Relaxed surfaces of LiMgMn6V8K16H48 (Fm-3m)

Miller indices refer to the conventional cell with roughly a = 15.7 Å. A slab's termination, or an adsorbate's site, needn't be the most stable one. Unless it was free, the lattice is the bulk crystal's, which may come from another functional.

A (100) slab (96 H, 32 K, 2 Li, 2 Mg, 12 Mn and 16 V atoms, net moment 82 μB), relaxed in r2SCAN+rVV10 with the first 80 atoms held:
160
Lattice="11.0506 0 0 0 11.0506 0 0 0 29.2556" pbc="T T F"
H 5.525 5.525 11.567
H 0 0 11.653
K 2.785 0 11.692
H 5.525 0 11.699
K 8.266 0 11.692
K 0 2.785 11.692
H 2.75 2.75 11.691
K 5.525 2.793 11.729
H 8.3 2.75 11.691
H 0 5.525 11.699
K 2.793 5.525 11.729
K 8.258 5.525 11.729
K 0 8.266 11.692
H 2.75 8.3 11.691
K 5.525 8.258 11.729
H 8.3 8.3 11.691
Mg 0 0 13.662
V 5.525 0 13.662
H 1.42 1.42 13.662
H 4.144 1.357 13.662
H 6.907 1.357 13.662
H 9.631 1.42 13.662
Mn 2.762 2.762 13.662
Mn 8.289 2.762 13.662
H 4.045 4.045 13.662
H 7.006 4.045 13.662
H 1.357 4.144 13.662
H 9.694 4.144 13.662
V 0 5.525 13.662
Li 5.525 5.525 13.662
H 1.357 6.907 13.662
H 9.694 6.907 13.662
H 4.045 7.006 13.662
H 7.006 7.006 13.662
Mn 2.762 8.289 13.662
Mn 8.289 8.289 13.662
H 1.42 9.631 13.662
H 9.631 9.631 13.662
H 4.144 9.694 13.662
H 6.907 9.694 13.662
K 2.785 0 15.631
H 5.525 0 15.624
K 8.266 0 15.631
K 0 2.785 15.631
H 2.75 2.75 15.632
K 5.525 2.793 15.594
H 8.3 2.75 15.632
H 0 5.525 15.624
K 2.793 5.525 15.594
K 8.258 5.525 15.594
K 0 8.266 15.631
H 2.75 8.3 15.632
K 5.525 8.258 15.594
H 8.3 8.3 15.632
H 0 0 15.67
H 5.525 5.525 15.756
Mn 0 0 17.567
V 5.525 0 17.569
H 1.393 1.393 17.551
H 4.151 1.375 17.569
H 6.9 1.375 17.569
H 9.657 1.393 17.551
V 2.763 2.763 17.569
V 8.288 2.763 17.569
H 4.132 4.132 17.586
H 6.919 4.132 17.586
H 1.375 4.151 17.569
H 9.676 4.151 17.569
V 0 5.525 17.569
Mn 5.525 5.525 17.57
H 1.375 6.9 17.569
H 4.132 6.919 17.586
H 6.919 6.919 17.586
H 9.676 6.9 17.569
V 2.763 8.288 17.569
V 8.288 8.288 17.569
H 1.393 9.657 17.551
H 4.151 9.676 17.569
H 6.9 9.676 17.569
H 9.657 9.657 17.551
H 0 0 7.845
K 2.775 0 7.794
K 8.276 0 7.794
K 0 2.775 7.794
H 2.759 2.759 7.841
K 5.525 2.752 7.807
H 8.292 2.759 7.841
K 2.752 5.525 7.807
K 8.299 5.525 7.807
K 0 8.276 7.794
H 2.759 8.292 7.841
K 5.525 8.299 7.807
H 8.292 8.292 7.841
H 5.525 0 7.873
H 0 5.525 7.873
H 5.525 5.525 7.876
Mn 0 0 9.727
H 1.392 1.392 9.729
H 4.147 1.378 9.748
H 6.904 1.378 9.748
H 9.658 1.392 9.729
V 2.76 2.76 9.742
V 8.291 2.76 9.742
H 1.378 4.147 9.748
H 4.123 4.123 9.719
H 6.928 4.123 9.719
H 9.672 4.147 9.748
Mn 5.525 5.525 9.74
H 1.378 6.904 9.748
H 4.123 6.928 9.719
H 6.928 6.928 9.719
H 9.672 6.904 9.748
V 2.76 8.291 9.742
V 8.291 8.291 9.742
H 1.392 9.658 9.729
H 4.147 9.672 9.748
H 6.904 9.672 9.748
H 9.658 9.658 9.729
V 5.525 0 9.764
V 0 5.525 9.764
H 0 0 19.431
H 5.525 0 19.48
H 2.784 2.784 19.492
K 5.525 2.754 19.513
H 8.267 2.784 19.492
H 0 5.525 19.48
K 2.754 5.525 19.513
H 5.525 5.525 19.486
K 8.297 5.525 19.513
H 2.784 8.267 19.492
K 5.525 8.297 19.513
H 8.267 8.267 19.492
K 2.712 0 19.593
K 8.339 0 19.593
K 0 2.712 19.593
K 0 8.339 19.593
V 5.525 0 21.341
V 0 5.525 21.341
H 4.16 1.429 21.446
H 6.89 1.429 21.446
Mn 2.794 2.794 21.388
Mn 8.257 2.794 21.388
H 1.429 4.16 21.446
H 9.621 4.16 21.446
Mg 5.525 5.525 21.436
H 1.429 6.89 21.446
H 9.621 6.89 21.446
Mn 2.794 8.257 21.388
Mn 8.257 8.257 21.388
H 4.16 9.621 21.446
H 6.89 9.621 21.446
H 4.105 4.105 21.542
H 6.946 4.105 21.542
H 4.105 6.946 21.542
H 6.946 6.946 21.542
Li 0 0 21.559
H 1.555 1.555 21.566
H 9.496 1.555 21.566
H 1.555 9.496 21.566
H 9.496 9.496 21.566

A (100) slab (96 H, 32 K, 2 Li, 2 Mg, 12 Mn and 16 V atoms, net moment 82.5 μB), relaxed in r2SCAN+rVV10 with the first 64 atoms held:
160
Lattice="11.0506 0 0 0 11.0506 0 0 0 31.188" pbc="T T F"
Mg 0 0 13.662
V 5.525 0 13.662
H 1.42 1.42 13.662
H 4.144 1.357 13.662
H 6.907 1.357 13.662
H 9.631 1.42 13.662
Mn 2.762 2.762 13.662
Mn 8.289 2.762 13.662
H 4.045 4.045 13.662
H 7.006 4.045 13.662
H 1.357 4.144 13.662
H 9.694 4.144 13.662
V 0 5.525 13.662
Li 5.525 5.525 13.662
H 1.357 6.907 13.662
H 9.694 6.907 13.662
H 4.045 7.006 13.662
H 7.006 7.006 13.662
Mn 2.762 8.289 13.662
Mn 8.289 8.289 13.662
H 1.42 9.631 13.662
H 9.631 9.631 13.662
H 4.144 9.694 13.662
H 6.907 9.694 13.662
K 2.785 0 15.631
H 5.525 0 15.624
K 8.266 0 15.631
K 0 2.785 15.631
H 2.75 2.75 15.632
K 5.525 2.793 15.594
H 8.3 2.75 15.632
H 0 5.525 15.624
K 2.793 5.525 15.594
K 8.258 5.525 15.594
K 0 8.266 15.631
H 2.75 8.3 15.632
K 5.525 8.258 15.594
H 8.3 8.3 15.632
H 0 0 15.67
H 5.525 5.525 15.756
Mn 0 0 17.567
V 5.525 0 17.569
H 1.393 1.393 17.551
H 4.151 1.375 17.569
H 6.9 1.375 17.569
H 9.657 1.393 17.551
V 2.763 2.763 17.569
V 8.288 2.763 17.569
H 4.132 4.132 17.586
H 6.919 4.132 17.586
H 1.375 4.151 17.569
H 9.676 4.151 17.569
V 0 5.525 17.569
Mn 5.525 5.525 17.57
H 1.375 6.9 17.569
H 4.132 6.919 17.586
H 6.919 6.919 17.586
H 9.676 6.9 17.569
V 2.763 8.288 17.569
V 8.288 8.288 17.569
H 1.393 9.657 17.551
H 4.151 9.676 17.569
H 6.9 9.676 17.569
H 9.657 9.657 17.551
K 2.661 0 7.746
K 8.389 0 7.746
K 2.554 5.525 7.707
K 8.497 5.525 7.707
K 5.525 2.742 7.798
K 5.525 8.309 7.798
H 5.525 0 7.881
H 2.858 2.766 7.89
H 8.193 2.766 7.89
H 5.525 5.525 7.918
H 2.858 8.285 7.89
H 8.193 8.285 7.89
H 0 5.525 8.006
H 0 0 8.164
H 4.11 1.377 9.741
H 6.94 1.377 9.741
V 2.705 2.755 9.716
V 8.346 2.755 9.716
Mn 5.525 5.525 9.716
V 2.705 8.295 9.716
V 8.346 8.295 9.716
H 4.11 9.673 9.741
H 6.94 9.673 9.741
Mn 0 0 9.829
V 5.525 0 9.755
H 4.102 4.084 9.769
H 6.948 4.084 9.769
H 1.399 4.172 9.804
H 9.651 4.172 9.804
V 0 5.525 9.788
H 1.399 6.879 9.804
H 9.651 6.879 9.804
H 4.102 6.967 9.769
H 6.948 6.967 9.769
H 1.397 1.303 9.903
H 9.653 1.303 9.903
H 1.397 9.747 9.903
H 9.653 9.747 9.903
H 5.525 5.525 11.513
H 0 0 11.624
K 2.813 0 11.723
H 5.525 0 11.714
K 8.237 0 11.723
K 0 2.799 11.694
H 2.747 2.753 11.66
K 5.525 2.794 11.728
H 8.303 2.753 11.66
H 0 5.525 11.739
K 2.805 5.525 11.731
K 8.246 5.525 11.731
K 0 8.251 11.694
H 2.747 8.298 11.66
K 5.525 8.257 11.728
H 8.303 8.298 11.66
H 0 0 19.485
H 5.525 0 19.464
K 0 2.739 19.545
H 2.763 2.763 19.514
K 5.525 2.761 19.494
H 8.288 2.763 19.514
H 0 5.525 19.486
K 2.75 5.525 19.531
H 5.525 5.525 19.519
K 8.301 5.525 19.531
K 0 8.312 19.545
H 2.763 8.288 19.514
K 5.525 8.289 19.494
H 8.288 8.288 19.514
K 2.724 0 19.564
K 8.327 0 19.564
V 5.525 0 21.31
Li 0 0 21.403
H 4.183 1.377 21.417
H 6.868 1.377 21.417
Mn 2.849 2.761 21.369
Mn 8.202 2.761 21.369
V 0 5.525 21.372
Mg 5.525 5.525 21.448
Mn 2.849 8.29 21.369
Mn 8.202 8.29 21.369
H 4.183 9.673 21.417
H 6.868 9.673 21.417
H 1.369 4.156 21.51
H 9.682 4.156 21.51
H 1.369 6.895 21.51
H 9.682 6.895 21.51
H 4.114 4.112 21.607
H 6.937 4.112 21.607
H 4.114 6.939 21.607
H 6.937 6.939 21.607
H 1.52 1.566 21.793
H 9.531 1.566 21.793
H 1.52 9.485 21.793
H 9.531 9.485 21.793
K 0 2.928 23.436
K 0 8.123 23.436

A (111) slab (96 H, 32 K, 2 Li, 2 Mg, 12 Mn and 16 V atoms, net moment 81 μB), relaxed in r2SCAN+rVV10 with the first 96 atoms held:
160
Lattice="11.0506 0 0 -5.5253 9.5701 0 0 0 33.5297" pbc="T T F"
K 0 0 12.247
H 2.775 0.007 12.19
K 5.525 0.026 12.219
H 8.276 0.007 12.19
H 1.393 2.4 12.19
H 4.151 2.396 12.216
H 6.9 2.396 12.216
H 9.657 2.4 12.19
H 0 4.74 12.242
K 2.785 4.772 12.219
H 5.525 4.778 12.216
K 8.266 4.772 12.219
H -1.42 7.2 12.242
H 1.42 7.2 12.242
H 4.144 7.164 12.19
H 6.907 7.164 12.19
Mn 0 3.191 13.337
V 5.525 3.19 13.338
Mn -2.762 7.975 13.337
Mn 2.762 7.975 13.337
H 0 1.71 14.385
H -4.045 8.715 14.385
H 4.045 8.715 14.385
K 2.733 1.578 14.478
H 5.525 1.603 14.461
K 8.318 1.578 14.478
H -1.393 4.009 14.466
H 1.393 4.009 14.466
H 4.151 3.984 14.461
H 6.9 3.984 14.461
H -2.75 6.359 14.466
K 0 6.38 14.493
H 2.75 6.359 14.466
K 5.525 6.415 14.478
H -1.357 8.772 14.466
H 1.357 8.772 14.466
Li 0 0 15.594
V 5.525 0 15.594
V -2.763 4.785 15.594
V 2.763 4.785 15.594
H 4.168 0.798 16.722
H 6.882 0.798 16.722
K 0 3.156 16.709
H 2.775 3.211 16.722
K 5.525 3.19 16.694
H 8.276 3.211 16.722
H -1.375 5.586 16.727
H 1.375 5.586 16.727
H 4.132 5.561 16.722
H 6.919 5.561 16.722
K -2.793 7.992 16.709
H 0 7.968 16.727
K 2.793 7.992 16.709
H 1.481 0.855 16.803
H 9.57 0.855 16.803
H 5.525 7.86 16.803
V 0 6.38 17.849
Mn 2.764 1.596 17.85
Mn 8.287 1.596 17.85
Mn 5.525 6.379 17.85
K 0 0 18.941
H 4.105 2.37 18.946
H 6.945 2.37 18.946
H 5.525 4.83 18.946
H -1.382 2.407 18.997
H 1.382 2.407 18.997
K -2.74 4.798 18.968
H 0 4.793 18.972
K 2.74 4.798 18.968
H -4.132 7.17 18.997
H -1.375 7.174 18.972
H 1.375 7.174 18.972
H 4.132 7.17 18.997
K 0 9.544 18.968
H -2.75 9.563 18.997
H 2.75 9.563 18.997
V 0 3.19 20.105
Mg 5.525 3.19 20.105
V -2.763 7.975 20.105
V 2.763 7.975 20.105
H 0 1.587 21.238
K 2.74 1.582 21.242
K 8.31 1.582 21.242
H -1.382 3.973 21.213
H 1.382 3.973 21.213
H -2.775 6.387 21.213
H 2.775 6.387 21.213
K 5.525 6.406 21.242
H -4.151 8.776 21.238
H -1.393 8.78 21.213
H 1.393 8.78 21.213
H 4.151 8.776 21.238
H 5.525 1.55 21.265
H 4.105 4.01 21.265
H 6.945 4.01 21.265
K 0 6.38 21.27
K 5.525 3.19 7.43
H 5.525 0.55 7.463
H 3.239 4.51 7.463
H 7.811 4.51 7.463
Mn 5.525 0.188 9.125
Mn 2.926 4.691 9.125
Mn 8.125 4.691 9.125
V 0 0 9.259
H 1.463 0.845 9.89
H 9.587 0.845 9.89
K 0 3.24 9.89
H -1.452 5.542 9.864
H 1.452 5.542 9.864
H 5.525 7.88 9.89
K -2.72 7.95 9.89
K 2.72 7.95 9.89
H 0 8.057 9.864
H 4.08 0.77 9.988
H 6.971 0.77 9.988
H 2.707 3.148 9.988
H 8.344 3.148 9.988
H 4.152 5.652 9.988
H 6.898 5.652 9.988
V 2.794 1.613 11.092
V 8.257 1.613 11.092
V 5.525 6.344 11.092
Mg 0 6.38 11.083
V 0 0 22.357
Mn 5.525 0.006 22.36
Mn 2.768 4.782 22.36
Mn 8.283 4.782 22.36
H 1.356 0.783 23.48
H 4.116 0.829 23.466
H 6.935 0.829 23.466
H 9.694 0.783 23.48
H 2.776 3.15 23.466
H 8.275 3.15 23.466
K 0 3.151 23.543
H 4.185 5.591 23.466
H 6.865 5.591 23.466
K -2.797 7.995 23.543
K 2.797 7.995 23.543
H 5.525 8.004 23.48
K 5.525 3.19 23.57
H -1.507 5.51 23.615
H 1.507 5.51 23.615
H 0 8.12 23.615
Li 0 6.38 24.027
V 2.739 1.581 24.571
V 8.312 1.581 24.571
V 5.525 6.407 24.571
H 4.01 2.315 25.531
H 7.04 2.315 25.531
H 5.525 4.939 25.531
H 2.834 0.096 25.555
H 8.217 0.096 25.555
H 1.5 2.406 25.555
H 9.551 2.406 25.555
H 4.191 7.068 25.555
H 6.859 7.068 25.555
K 0 0 25.902
K 5.525 0.31 25.912
K 3.031 4.63 25.912
K 8.019 4.63 25.912

A (110) slab (96 H, 32 K, 2 Li, 2 Mg, 12 Mn and 16 V atoms, net moment 83.4 μB), relaxed in r2SCAN+rVV10 with the first 64 atoms held:
160
Lattice="11.0506 0 0 0 15.628 0 0 0 26.5991" pbc="T T F"
Mn 2.764 0 11.925
Mn 8.287 0 11.925
K 0 1.932 11.895
H 2.775 1.97 11.937
K 5.525 1.969 11.902
H 8.276 1.97 11.937
V 2.763 3.907 11.924
V 8.288 3.907 11.924
K 0 5.845 11.947
H 2.75 5.844 11.912
H 8.3 5.844 11.912
Mn 2.762 7.814 11.923
Mn 8.289 7.814 11.923
K 0 9.783 11.947
H 2.75 9.784 11.912
H 8.3 9.784 11.912
V 2.763 11.721 11.924
V 8.288 11.721 11.924
K 0 13.696 11.895
H 2.775 13.658 11.937
K 5.525 13.659 11.902
H 8.276 13.658 11.937
K 5.525 5.882 11.954
K 5.525 9.746 11.954
H 4.045 7.814 13.206
H 7.006 7.814 13.206
H 1.382 0 13.33
H 4.105 0 13.267
H 6.945 0 13.267
H 9.669 0 13.33
H 1.375 3.907 13.312
H 4.132 3.889 13.294
H 6.919 3.889 13.294
H 9.676 3.907 13.312
H 1.357 7.814 13.305
H 9.694 7.814 13.305
H 1.375 11.721 13.312
H 4.132 11.739 13.294
H 6.919 11.739 13.294
H 9.676 11.721 13.312
V 0 0 14.687
Mg 5.525 0 14.687
H 0 1.963 14.687
K 2.74 1.969 14.687
H 5.525 2.008 14.687
K 8.31 1.969 14.687
V 0 3.907 14.687
Mn 5.525 3.906 14.687
H 5.525 5.72 14.687
H 0 5.851 14.687
K 2.793 5.882 14.687
K 8.258 5.882 14.687
V 0 7.814 14.687
Li 5.525 7.814 14.687
K 2.793 9.746 14.687
K 8.258 9.746 14.687
H 0 9.777 14.687
H 5.525 9.908 14.687
V 0 11.721 14.687
Mn 5.525 11.722 14.687
H 5.525 13.62 14.687
H 0 13.665 14.687
K 2.74 13.659 14.687
K 8.31 13.659 14.687
H 4.11 0 8.142
H 6.941 0 8.142
H 4.208 3.891 8.05
H 6.843 3.891 8.05
H 4.208 11.737 8.05
H 6.843 11.737 8.05
H 4.074 7.814 8.181
H 6.976 7.814 8.181
H 0 2.206 8.847
H 0 13.422 8.847
K 2.853 1.975 8.93
K 8.197 1.975 8.93
H 0 5.627 8.88
K 2.857 5.804 8.891
K 8.193 5.804 8.891
K 2.857 9.824 8.891
K 8.193 9.824 8.891
H 0 10.001 8.88
K 2.853 13.653 8.93
K 8.197 13.653 8.93
V 5.525 0 9.183
V 5.525 3.905 9.235
H 5.525 5.892 9.239
Mg 0 7.814 9.191
V 5.525 7.814 9.157
H 5.525 9.736 9.239
V 5.525 11.723 9.235
H 5.525 1.929 9.26
H 5.525 13.699 9.26
Mn 0 3.896 9.408
Mn 0 11.732 9.408
Li 0 0 9.454
H 1.447 7.814 10.426
H 9.604 7.814 10.426
H 1.492 0 10.496
H 9.559 0 10.496
H 1.416 3.897 10.518
H 9.634 3.897 10.518
H 1.416 11.731 10.518
H 9.634 11.731 10.518
H 4.229 0 10.606
H 6.822 0 10.606
H 4.126 3.912 10.594
H 6.925 3.912 10.594
H 4.242 7.814 10.578
H 6.809 7.814 10.578
H 4.126 11.716 10.594
H 6.925 11.716 10.594
H 1.392 3.902 15.95
H 9.658 3.902 15.95
H 1.392 11.726 15.95
H 9.658 11.726 15.95
H 1.334 0 16.041
H 9.717 0 16.041
H 1.33 7.814 16.043
H 9.721 7.814 16.043
H 4.17 3.878 16.134
H 6.88 3.878 16.134
H 4.17 11.75 16.134
H 6.88 11.75 16.134
H 4.166 0 16.243
H 6.885 0 16.243
H 4.112 7.814 16.343
H 6.939 7.814 16.343
Mn 2.623 0 17.309
Mn 8.428 0 17.309
V 2.616 3.897 17.313
V 8.435 3.897 17.313
Mn 2.608 7.814 17.335
Mn 8.442 7.814 17.335
V 2.616 11.731 17.313
V 8.435 11.731 17.313
H 2.837 1.98 17.353
H 8.214 1.98 17.353
H 2.808 5.797 17.369
H 8.243 5.797 17.369
H 2.808 9.831 17.369
H 8.243 9.831 17.369
H 2.837 13.648 17.353
H 8.214 13.648 17.353
K 5.525 1.968 17.545
K 5.525 5.886 17.46
K 5.525 9.742 17.46
K 5.525 13.66 17.545
K 0 1.941 18.245
K 0 5.855 18.226
K 0 9.773 18.226
K 0 13.687 18.245
H 1.885 0 18.849
H 9.165 0 18.849
H 1.624 3.882 18.784
H 9.426 3.882 18.784
H 1.823 7.814 18.849
H 9.228 7.814 18.849
H 1.624 11.746 18.784
H 9.426 11.746 18.784
